Relaxed point defects in CuNa7Cl8 (Fm-3m)

Each is one defect in a periodic cell, named by the atoms that it adds and removes. Nearby atoms may have rearranged, and its site needn't be the most stable one. Unless it was free, the lattice is the bulk crystal's, which may come from another functional.

Cu in place of one Cl atom (Cl31Cu5Na28, charge -2), relaxed in r2SCAN+rVV10:
64
Lattice="0 10.984 0 -10.984 0 0 0 0 10.984" pbc="T T T"
Cu -7.76 0.002 0.001
Cl -8.336 5.484 0.001
Cu -5.209 5.523 0.011
Na -8.326 8.275 0.02
Cu -10.021 10.778 0.231
Na -2.776 0.009 2.721
Na -5.576 2.729 2.716
Na -0.035 2.708 2.709
Cl -2.816 2.758 2.731
Na -8.264 5.481 2.718
Cl -2.815 8.247 2.732
Na -5.571 8.265 2.72
Na -0.031 8.281 2.699
Na -8.326 10.965 2.712
Cl -8.289 2.76 2.767
Cl -5.521 5.499 2.8
Na -2.781 5.511 2.757
Cl -8.278 8.199 2.786
Cl -0.132 0.009 2.915
Cl -0.047 5.492 2.902
Cl -5.488 0.003 3.189
Cl -2.707 0.002 5.474
Na -0.011 0.012 5.52
Na -8.268 2.717 5.489
Cl -5.529 2.815 5.479
Na -2.797 2.761 5.472
Cl -0.054 2.905 5.49
Cu -10.912 5.487 5.495
Cl -8.368 5.491 5.493
Na -5.529 5.497 5.482
Cl -2.719 5.494 5.488
Cl -0.045 8.085 5.489
Cl -5.521 8.181 5.483
Na -2.779 8.226 5.467
Na -8.264 8.264 5.504
Cl -8.331 10.982 5.501
Cu -5.198 10.959 5.458
Cl -5.448 0.004 7.74
Cl -0.071 0.005 8.127
Cl -0.056 5.491 8.071
Na -2.72 0.003 8.214
Na -5.581 2.733 8.242
Cl -8.298 2.772 8.212
Cl -2.817 2.75 8.228
Cl -5.53 5.501 8.164
Na -2.8 5.508 8.222
Cl -8.29 8.217 8.224
Cl -2.817 8.248 8.22
Na -5.577 8.263 8.246
Na -8.313 0.004 8.315
Na -0.039 2.712 8.268
Na -8.268 5.494 8.268
Na -0.034 8.272 8.273
Na -5.168 0.145 10.812
Cl -2.612 0.012 10.968
Na -8.314 2.674 10.98
Na -2.725 2.769 10.973
Cl -0.076 2.859 10.976
Cl -5.453 3.241 10.973
Cl -2.709 5.507 10.979
Na -0.015 5.466 10.968
Cl -5.488 7.794 10.977
Cl -0.129 8.069 10.971
Na -2.773 8.26 10.966

Cu in place of one Cl atom (Cl31Cu5Na28, charge -4), loosely relaxed in r2SCAN+rVV10:
64
Lattice="0 10.984 0 -10.984 0 0 0 0 10.984" pbc="T T T"
Na -2.584 2.702 0.033
Na -10.845 5.187 0.027
Cl -2.926 5.494 0.02
Cl -10.927 8.037 0.006
Cu -5.408 5.507 0.238
Cu -10.598 2.379 1.091
Na -8.528 0.206 2.501
Cl -0.007 5.677 2.615
Cl -5.654 10.951 2.594
Na -5.971 2.726 2.722
Cu -9.037 2.904 2.734
Cl -5.422 5.566 2.682
Cl -2.802 8.17 2.708
Na -0.01 8.173 2.721
Cl -8.234 8.292 2.725
Na -2.926 10.914 2.678
Cl -3.185 2.693 2.823
Na -2.651 5.398 2.779
Na -8.175 5.515 2.794
Na -5.518 8.297 2.761
Cl -0.205 10.647 3.082
Na -0.648 2.19 3.535
Cu -10.192 4.172 4.442
Na -8.155 2.737 5.391
Cl -3.504 10.798 5.353
Na -3.054 2.842 5.543
Na -5.42 5.471 5.515
Cl -2.768 5.494 5.511
Cl -10.934 8.003 5.53
Cl -5.474 8.107 5.475
Na -8.167 8.199 5.467
Na -2.707 8.201 5.456
Cl -7.913 10.921 5.484
Cl -5.589 2.754 5.582
Cl -8.006 5.636 5.609
Na -10.535 10.526 5.651
Cu -5.665 0.262 5.806
Cl -0.994 1.51 6.033
Na -10.735 3.324 7.276
Na -2.371 0.248 8.138
Cl -8.155 2.788 8.143
Na -8.161 5.565 8.247
Cl -8.099 8.269 8.22
Na -5.404 8.292 8.196
Cl -2.693 8.324 8.207
Na -8.155 0.041 8.264
Cl -5.427 0.065 8.252
Na -5.556 2.866 8.312
Cl -3.013 2.91 8.264
Cl -5.421 5.583 8.292
Na -2.66 5.559 8.255
Cl -10.905 5.662 8.34
Na -10.905 8.185 8.28
Cl -10.716 10.676 8.324
Cl -0.133 2.701 9.842
Na -8.156 2.715 10.927
Cl -7.903 5.545 10.95
Cl -8.072 10.927 10.871
Cl -2.764 10.965 10.931
Na -5.425 0.035 10.953
Cl -5.428 2.856 10.976
Cl -5.42 8.174 10.958
Na -8.224 8.272 10.959
Na -2.635 8.264 10.959

Cu in place of one Cl atom (Cl31Cu5Na28, charge +1, atomic moments summing to 0.5 μB), relaxed in r2SCAN+rVV10:
64
Lattice="0 10.984 0 -10.984 0 0 0 0 10.984" pbc="T T T"
Cl -2.49 0.019 0.002
Na -2.762 2.726 0.021
Cl -0.011 2.86 0.02
Cu -5.177 5.185 0.004
Na -0.007 5.505 0.015
Na -8.112 8.083 0.003
Cu -10.648 0.786 0.763
Cl -5.482 5.504 2.403
Cl -5.52 0.031 2.663
Na -2.805 0.02 2.733
Cl -8.279 2.733 2.71
Na -2.763 5.525 2.735
Na -10.968 8.257 2.733
Cl -8.238 8.268 2.69
Na -5.471 8.302 2.691
Cl -2.728 8.253 2.711
Cl -0.02 0.039 2.822
Na -5.514 2.732 2.771
Cl -2.741 2.778 2.755
Na -8.222 5.513 2.761
Na -8.205 10.974 2.8
Na -0.023 2.876 2.879
Cl -0.012 5.533 3.085
Na -5.472 5.519 5.447
Cl -10.982 8.288 5.421
Na -10.907 0.001 5.485
Cl -8.145 0.018 5.461
Cl -2.828 0.007 5.49
Cl -5.478 2.606 5.502
Na -2.768 2.725 5.517
Na -8.214 2.767 5.491
Cl -0.006 2.758 5.54
Cu -0.313 5.205 5.474
Cl -8.116 5.502 5.491
Cl -2.783 5.489 5.487
Na -8.257 8.249 5.468
Na -2.716 8.258 5.464
Cl -5.478 8.405 5.476
Cu -5.19 10.926 5.823
Cl -0.007 5.431 7.889
Na -0.028 8.095 8.044
Na -8.156 0.018 8.086
Cl -5.474 0.009 8.202
Na -5.465 2.765 8.214
Na -8.223 5.479 8.217
Na -2.756 5.471 8.228
Na -5.481 8.215 8.229
Cl -2.737 8.219 8.216
Cl -10.944 10.939 8.168
Na -10.961 2.722 8.256
Cl -8.227 2.71 8.275
Cl -2.727 2.729 8.26
Cl -8.265 8.277 8.267
Na -2.721 10.953 8.262
Cl -5.48 5.485 8.572
Cu -10.232 10.131 10.15
Cl -10.964 8.142 10.914
Cl -5.481 8.354 10.943
Na -5.193 0.019 10.965
Cl -5.501 2.732 10.972
Na -8.211 2.806 10.982
Cl -8.327 5.457 10.978
Cl -2.727 5.49 10.975
Na -2.774 8.263 10.958

Cu in place of one Cl atom (Cl31Cu5Na28, charge -1, atomic moments summing to 0.4 μB), relaxed in r2SCAN+rVV10:
64
Lattice="0 10.984 0 -10.984 0 0 0 0 10.984" pbc="T T T"
Na -0.016 5.488 0.014
Na -8.271 8.241 0.015
Cl -0.144 8.184 0.049
Na -2.819 8.28 0.005
Cu -5.177 5.543 0.276
Cu -10.244 10.385 0.597
Cl -2.787 2.742 2.713
Na -0.022 2.71 2.668
Cl -8.261 2.75 2.726
Na -5.529 2.755 2.723
Na -8.268 5.468 2.714
Cl -5.507 5.515 2.716
Na -5.528 8.265 2.718
Na -8.272 10.967 2.74
Na -2.819 10.973 2.703
Na -2.74 5.477 2.775
Cl -8.251 8.192 2.789
Cl -2.799 8.226 2.754
Na -0.029 8.17 2.814
Cl -0.145 10.934 2.792
Cl -0.02 5.462 2.893
Cl -5.509 0.003 3.053
Cl -8.31 0.002 5.439
Cl -5.514 2.806 5.438
Cu -5.173 10.698 5.438
Cl -2.758 0.004 5.461
Na -8.243 2.717 5.464
Na -2.778 2.782 5.467
Cl -0.029 2.879 5.462
Cl -8.327 5.504 5.477
Na -5.502 5.505 5.478
Cl -2.739 5.503 5.48
Cl -0.019 8.114 5.519
Na -2.733 8.209 5.507
Na -8.267 8.269 5.513
Cl -5.505 8.265 5.467
Na -0.014 10.966 5.496
Cu -10.739 5.37 5.589
Cl -5.455 0.027 7.821
Na -8.265 0.032 8.138
Cl -0.028 5.518 8.083
Na -2.714 0.031 8.229
Cl -0.032 0.023 8.159
Cl -8.267 2.798 8.184
Na -5.53 2.823 8.161
Cl -2.783 2.769 8.214
Cl -5.513 5.545 8.178
Na -2.778 5.517 8.202
Cl -8.259 8.255 8.232
Na -5.528 8.26 8.224
Cl -2.786 8.269 8.24
Na -0.023 2.721 8.257
Na -8.242 5.519 8.263
Na -0.021 8.311 8.273
Na -5.444 0.187 10.796
Cu -8.181 0.078 10.904
Na -8.264 2.844 10.95
Cl -2.85 0.017 10.965
Na -2.712 2.752 10.952
Cl -0.031 2.83 10.957
Cl -5.455 3.164 10.955
Cl -8.315 5.542 10.98
Cl -2.754 5.521 10.979
Cl -5.509 7.924 10.978

Cu in place of one Cl atom (Cl31Cu5Na28, charge -3, atomic moments summing to 0.3 μB), relaxed in r2SCAN+rVV10:
64
Lattice="0 10.984 0 -10.984 0 0 0 0 10.984" pbc="T T T"
Na -2.821 2.67 0.005
Na -0.056 5.425 0.005
Cu -5.431 5.81 0.292
Cu -9.737 1.433 1.32
Na -8.075 5.591 2.456
Cl -0.15 5.62 2.623
Cu -8.581 2.83 2.729
Na -5.772 2.783 2.694
Cl -5.412 5.631 2.684
Cl -2.839 8.227 2.715
Na -0.072 8.243 2.711
Cl -8.258 8.254 2.696
Na -5.523 8.316 2.735
Cl -5.505 10.967 2.73
Na -2.878 10.976 2.678
Cl -2.974 2.762 2.75
Na -2.763 5.508 2.769
Cl -0.292 10.84 2.816
Na -8.152 10.948 2.772
Na -0.324 2.825 3.011
Cu -9.356 4.337 4.283
Cl -5.53 2.642 5.528
Na -2.894 2.73 5.515
Na -5.579 5.432 5.459
Cl -2.875 5.464 5.473
Na -2.75 8.158 5.456
Na -8.332 8.306 5.462
Cl -5.504 8.281 5.469
Cl -0.054 8.286 5.477
Cl -7.946 10.891 5.511
Cl -3.066 10.923 5.493
Na -0.125 10.949 5.453
Na -8.201 2.493 5.58
Cl -0.307 2.555 5.701
Cl -8.181 5.793 5.714
Cu -5.469 10.842 5.767
Cl -0.032 10.891 8.146
Cl -8.275 2.714 8.246
Na -5.525 2.743 8.216
Cl -2.848 2.702 8.245
Na -2.759 5.438 8.171
Na -8.313 5.471 8.236
Cl -5.497 5.466 8.206
Cl -8.258 8.241 8.207
Na -5.532 8.162 8.208
Cl -2.793 8.202 8.209
Na -0.023 8.162 8.206
Na -8.321 10.947 8.217
Cl -5.504 10.936 8.184
Na -0.078 2.674 8.278
Cl -0.044 5.448 8.319
Na -2.718 10.959 8.264
Cl -7.924 5.596 10.831
Cl -8.152 10.815 10.796
Cl -5.416 2.74 10.871
Cl -0.23 2.786 10.883
Na -8.022 2.877 10.933
Cl -0.031 8.11 10.932
Na -8.329 8.247 10.911
Cl -5.488 8.204 10.947
Cl -2.851 10.932 10.942
Na -5.53 0.035 10.974
Cl -3.014 5.494 10.95
Na -2.71 8.257 10.963
